Relaxed crystal structures

Ba3Si2As4 (C2/c), relaxed in r2SCAN:
{"group": "C2/c", "cell": {"a": 9.624, "b": 17.564, "c": 7.77, "beta": 122.61}, "sites": [["Ba", "4e", 0, 0.0568, 0.25], ["Ba", "4e", 0, 0.5649, 0.25], ["Ba", "4e", 0, 0.8095, 0.25], ["Si", "8f", 0.1476, 0.3183, 0.3432], ["As", "8f", 0.2391, 0.4269, 0.2548], ["As", "8f", 0.246, 0.1982, 0.2967]]}

Ba3Ti2O7 (Fmm2), relaxed in r2SCAN:
{"group": "Fmm2", "cell": {"a": 5.698, "b": 21.234, "c": 5.716}, "sites": [["Ba", "4a", 0, 0, 0], ["Ba", "8c", 0, 0.1835, 0.0014], ["Ti", "8c", 0, 0.095, 0.4879], ["O", "4a", 0, 0, 0.5151], ["O", "8c", 0, 0.1861, 0.5145], ["O", "16e", 0.2448, 0.0945, 0.2664]]}

Ba3Ti2O7 (I4/mmm), relaxed in r2SCAN:
{"group": "I4/mmm", "cell": {"a": 4.005, "c": 21.339}, "sites": [["Ba", "2b", 0, 0, 0.5], ["Ba", "4e", 0, 0, 0.3167], ["Ti", "4e", 0, 0, 0.095], ["O", "2a", 0, 0, 0], ["O", "4e", 0, 0, 0.1858], ["O", "8g", 0, 0.5, 0.0945]]}

BaSnO3 (Pm-3m), relaxed in r2SCAN:
{"group": "Pm-3m", "cell": {"a": 4.133}, "sites": [["Ba", "1a", 0, 0, 0], ["Sn", "1b", 0.5, 0.5, 0.5], ["O", "3c", 0, 0.5, 0.5]]}

BaZn2As2 (Pnma), relaxed in r2SCAN:
{"group": "Pnma", "cell": {"a": 10.026, "b": 4.254, "c": 10.865}, "sites": [["Ba", "4c", 0.2469, 0.25, 0.3271], ["Zn", "4c", 0.0479, 0.25, 0.6176], ["Zn", "4c", 0.0994, 0.25, 0.0508], ["As", "4c", 0.3509, 0.25, 0.0405], ["As", "4c", 0.4789, 0.25, 0.6591]]}
